Relaxed structures: P4/nmm PrOI(001) on P31c Ge3N4(10-10)

6 cells of PrOI(001) on 2 of Ge3N4(10-10), with [100] along [1-210]; the film is strained by +0.0% and −3.6% in the plane and +4.1% along its normal. The learned potential PET-MAD placed the film on the substrate, for up to three pairs of terminations. DFT then relaxed up to 6 Å on each side of the interface, with the rest of the substrate held and the rest of the film rigid, and the same atoms of each slab alone.

The interface (72 Ge, 24 I, 96 N, 24 O and 24 Pr atoms), relaxed in r2SCAN+rVV10:
240
Lattice="0 8.2073 0 -11.8711 0 0 0 0 53.76" pbc="T T F"
Ge -6.013 0.799 7.344
Ge -0.078 0.799 7.344
N -10.157 1.063 7.49
N -4.222 1.063 7.49
N -9.619 4.078 7.699
N -3.684 4.078 7.699
N -11.764 7.285 7.926
N -5.828 7.285 7.926
N -7.36 1.734 7.974
N -1.425 1.734 7.974
Ge -9.124 2.467 8.039
Ge -3.189 2.467 8.039
N -8.726 6.63 8.316
N -2.79 6.63 8.316
Ge -10.057 7.738 8.586
Ge -4.122 7.738 8.586
Ge -7.123 6.827 9.148
Ge -1.187 6.827 9.148
Ge -9.059 4.948 9.162
Ge -3.124 4.948 9.162
Ge -7.186 1.698 9.887
Ge -1.251 1.698 9.887
N -7.273 5.161 9.874
N -1.338 5.161 9.874
N -8.803 2.528 9.989
N -2.868 2.528 9.989
N -10.173 0.004 10.36
N -4.238 0.004 10.36
N -11.663 2.604 10.396
N -5.728 2.604 10.396
N -7.145 8.18 10.395
N -1.21 8.18 10.395
N -10.307 5.278 10.538
N -4.372 5.278 10.538
Ge -10.144 1.727 10.941
Ge -4.208 1.727 10.941
Ge -5.962 4.372 10.875
Ge -0.026 4.372 10.875
Ge -10.12 6.816 11.523
Ge -4.184 6.816 11.523
Ge -7.14 7.851 12.167
Ge -1.205 7.851 12.167
N -11.611 6.886 12.585
N -8.644 6.915 12.601
N -5.676 6.886 12.585
N -2.708 6.915 12.601
N -6.308 4.104 12.699
N -0.373 4.104 12.699
N -10.255 1.777 12.771
N -4.32 1.777 12.771
N -7.288 1.226 13.089
N -1.352 1.226 13.089
Ge -5.936 2.436 13.378
Ge -0.001 2.436 13.378
Ge -5.936 5.526 13.803
Ge -0.001 5.526 13.803
Ge -8.904 1.423 13.964
Ge -2.968 1.423 13.964
Ge -8.904 6.54 14.388
Ge -2.968 6.54 14.388
N -10.255 5.329 14.678
N -4.32 5.329 14.678
N -7.288 5.88 14.996
N -1.352 5.88 14.996
N -9.276 0 15.068
N -3.34 0 15.068
N -11.611 2.811 15.165
N -8.644 2.782 15.182
N -5.676 2.811 15.165
N -2.708 2.782 15.182
Ge -10.109 3.767 15.636
Ge -4.173 3.767 15.636
Ge -7.141 2.712 16.245
Ge -1.206 2.712 16.245
Ge -7.141 5.831 16.828
Ge -1.206 5.831 16.828
Ge -8.904 0.245 16.852
Ge -2.968 0.245 16.852
N -7.288 1.101 17.119
N -1.352 1.101 17.119
N -10.104 4.104 17.437
N -7.136 4.104 17.437
N -4.168 4.104 17.437
N -1.201 4.104 17.437
N -8.644 6.717 17.42
N -2.708 6.717 17.42
N -11.611 6.717 17.454
N -5.676 6.717 17.454
N -10.255 1.101 17.755
N -4.32 1.101 17.755
Ge -5.936 0.245 18.022
Ge -0.001 0.245 18.022
Ge -10.109 5.831 18.046
Ge -4.173 5.831 18.046
Ge -10.109 2.712 18.629
Ge -4.173 2.712 18.629
Ge -7.141 3.767 19.238
Ge -1.206 3.767 19.238
N -11.611 2.782 19.692
N -8.644 2.811 19.709
N -5.676 2.782 19.692
N -2.708 2.811 19.709
N -6.308 0 19.806
N -0.373 0 19.806
N -10.255 5.88 19.878
N -4.32 5.88 19.878
N -7.288 5.329 20.196
N -1.352 5.329 20.196
Ge -5.936 6.54 20.486
Ge -0.001 6.54 20.486
Ge -5.936 1.423 20.911
Ge -0.001 1.423 20.911
Ge -8.904 5.526 21.071
Ge -2.968 5.526 21.071
Ge -8.904 2.436 21.496
Ge -2.968 2.436 21.496
N -10.255 1.226 21.786
N -4.32 1.226 21.786
N -7.288 1.777 22.104
N -1.352 1.777 22.104
N -9.276 4.104 22.176
N -3.34 4.104 22.176
N -11.611 6.915 22.273
N -8.644 6.886 22.29
N -5.676 6.915 22.273
N -2.708 6.886 22.29
Ge -10.108 7.855 22.72
Ge -4.173 7.852 22.714
Ge -7.153 6.81 23.35
Ge -1.217 6.812 23.354
Ge -7.178 1.734 23.931
Ge -1.237 1.727 23.936
Ge -8.945 4.374 24.006
Ge -3.003 4.375 24
N -7.365 5.296 24.372
N -1.422 5.293 24.367
N -7.188 0.005 24.5
N -1.255 0.001 24.516
N -8.7 2.608 24.488
N -2.754 2.611 24.469
N -10.099 8.181 24.496
N -4.162 8.184 24.485
N -11.769 2.521 24.906
N -5.833 2.544 24.863
Ge -10.144 1.695 25.037
Ge -4.21 1.708 24.995
N -10.252 5.171 25.011
N -4.316 5.171 24.994
Ge -6.093 4.946 25.724
Ge -0.16 4.946 25.726
Ge -4.156 6.829 25.733
Ge -10.095 6.833 25.752
Ge -7.093 7.737 26.266
Ge -1.177 7.734 26.291
N -11.703 6.632 26.592
N -5.759 6.631 26.58
Ge -6.15 2.462 26.8
Ge -0.243 2.453 26.834
N -10.335 1.725 26.942
N -4.384 1.76 26.871
N -8.789 7.282 26.966
N -2.87 7.262 26.972
N -6.603 4.08 27.213
N -0.694 4.081 27.207
N -7.195 1.073 27.304
N -1.325 1.078 27.328
Ge -8.971 0.799 27.57
Ge -3.1 0.783 27.561
I -4.224 0.706 30.257
I -8.237 4.836 30.333
I -4.266 4.821 30.317
I -8.309 0.731 30.406
I -0.278 0.718 30.442
I -0.309 4.85 30.385
Pr -10.223 2.808 32.28
Pr -6.25 2.821 32.256
Pr -2.279 2.803 32.264
Pr -6.25 6.839 32.256
Pr -10.224 6.857 32.28
Pr -2.277 6.858 32.265
O -6.245 0.727 33.392
O -2.306 0.728 33.448
O -10.199 0.729 33.475
O -8.219 2.782 33.503
O -4.276 2.779 33.494
O -0.32 2.783 33.529
O -10.204 4.831 33.493
O -6.248 4.83 33.467
O -2.299 4.83 33.478
O -8.218 6.881 33.504
O -4.277 6.882 33.495
O -0.32 6.881 33.535
Pr -8.229 0.728 34.697
Pr -4.272 0.728 34.697
Pr -0.315 0.728 34.697
Pr -8.229 4.831 34.697
Pr -4.272 4.831 34.697
Pr -0.315 4.831 34.697
I -10.207 2.779 36.612
I -6.249 2.779 36.612
I -2.292 2.779 36.612
I -10.207 6.883 36.612
I -6.249 6.883 36.612
I -2.292 6.883 36.612
I -8.228 0.728 39.973
I -4.271 0.728 39.973
I -0.314 0.728 39.973
I -8.228 4.831 39.973
I -4.271 4.831 39.973
I -0.314 4.831 39.973
Pr -10.207 2.779 41.889
Pr -6.25 2.779 41.889
Pr -2.293 2.779 41.889
Pr -10.207 6.883 41.889
Pr -6.25 6.883 41.889
Pr -2.293 6.883 41.889
O -10.208 0.728 43.122
O -6.251 0.728 43.122
O -2.294 0.728 43.122
O -10.208 4.831 43.122
O -6.251 4.831 43.122
O -2.294 4.831 43.122
O -8.23 2.78 43.153
O -4.273 2.78 43.153
O -0.316 2.78 43.153
O -8.23 6.884 43.153
O -4.273 6.884 43.153
O -0.316 6.884 43.153
Pr -8.234 0.727 44.379
Pr -4.277 0.727 44.379
Pr -0.32 0.727 44.379
Pr -8.234 4.83 44.379
Pr -4.277 4.83 44.379
Pr -0.32 4.83 44.379
I -10.211 2.781 46.335
I -6.254 2.781 46.335
I -2.297 2.781 46.335
I -10.211 6.884 46.335
I -6.254 6.884 46.335
I -2.297 6.884 46.335

The strained slab of P4/nmm PrOI(001) alone (24 I, 24 O and 24 Pr atoms), relaxed in r2SCAN+rVV10:
72
Lattice="0 8.2073 0 -11.8711 0 0 0 0 30.24" pbc="T T F"
I -8.224 0.732 7.173
I -4.267 0.732 7.173
I -0.31 0.732 7.173
I -8.224 4.835 7.173
I -4.267 4.835 7.173
I -0.31 4.835 7.173
Pr -10.203 2.784 9.094
Pr -6.246 2.784 9.094
Pr -2.288 2.784 9.094
Pr -10.203 6.887 9.094
Pr -6.246 6.887 9.094
Pr -2.288 6.887 9.094
O -10.202 0.732 10.285
O -6.245 0.732 10.285
O -2.288 0.732 10.285
O -8.224 2.784 10.335
O -4.267 2.784 10.335
O -0.31 2.784 10.335
O -10.202 4.835 10.285
O -6.245 4.835 10.285
O -2.288 4.835 10.285
O -8.224 6.887 10.335
O -4.267 6.887 10.335
O -0.31 6.887 10.335
Pr -8.224 0.732 11.524
Pr -4.267 0.732 11.524
Pr -0.31 0.732 11.524
Pr -8.224 4.836 11.524
Pr -4.267 4.836 11.524
Pr -0.31 4.836 11.524
I -10.202 2.784 13.439
I -6.245 2.784 13.439
I -2.288 2.784 13.439
I -10.202 6.887 13.439
I -6.245 6.887 13.439
I -2.288 6.887 13.439
I -8.223 0.732 16.8
I -4.266 0.732 16.8
I -0.309 0.732 16.8
I -8.223 4.835 16.8
I -4.266 4.835 16.8
I -0.309 4.835 16.8
Pr -10.202 2.784 18.717
Pr -6.245 2.784 18.717
Pr -2.288 2.784 18.717
Pr -10.202 6.887 18.717
Pr -6.245 6.887 18.717
Pr -2.288 6.887 18.717
O -10.203 0.732 19.949
O -6.246 0.732 19.949
O -2.289 0.732 19.949
O -10.203 4.836 19.949
O -6.246 4.836 19.949
O -2.289 4.836 19.949
O -8.225 2.784 19.981
O -4.268 2.784 19.981
O -0.311 2.784 19.981
O -8.225 6.888 19.981
O -4.268 6.888 19.981
O -0.311 6.888 19.981
Pr -8.229 0.731 21.206
Pr -4.272 0.731 21.206
Pr -0.315 0.731 21.206
Pr -8.229 4.835 21.206
Pr -4.272 4.835 21.206
Pr -0.315 4.835 21.206
I -10.206 2.785 23.163
I -6.249 2.785 23.163
I -2.292 2.785 23.163
I -10.206 6.889 23.163
I -6.249 6.889 23.163
I -2.292 6.889 23.163
